Relaxed crystal structures

CsGa2 (P21/m), relaxed in r2SCAN+rVV10:
{"group": "P2_1/m", "cell": {"a": 4.63, "b": 4.374, "c": 9.013, "beta": 92.48}, "sites": [["Cs", "2e", 0.2391, 0.25, 0.3438], ["Ga", "2e", 0.3148, 0.25, 0.8521], ["Ga", "2e", 0.8132, 0.25, 0.9976]]}

NiGa2 (I4/mmm), relaxed in r2SCAN+rVV10:
{"group": "I4/mmm", "cell": {"a": 3.972, "c": 11.152}, "sites": [["Ni", "4e", 0, 0, 0.119], ["Ga", "4c", 0, 0.5, 0], ["Ga", "4d", 0, 0.5, 0.25]]}

YGa2 (P6/mmm), relaxed in r2SCAN+rVV10:
{"group": "P6/mmm", "cell": {"a": 4.167, "c": 4.112}, "sites": [["Y", "1a", 0, 0, 0], ["Ga", "2d", "1/3", "2/3", 0.5]]}

CoGa2 (P4/mmm), relaxed in r2SCAN+rVV10:
{"group": "P4/mmm", "cell": {"a": 4.069, "c": 2.62}, "sites": [["Co", "1a", 0, 0, 0], ["Ga", "2e", 0, 0.5, 0.5]]}

CoGa2 (I4/mcm), relaxed in r2SCAN+rVV10:
{"group": "I4/mcm", "cell": {"a": 5.973, "c": 4.666}, "sites": [["Co", "4a", 0, 0, 0.25], ["Ga", "8h", 0.1611, 0.6611, 0]]}
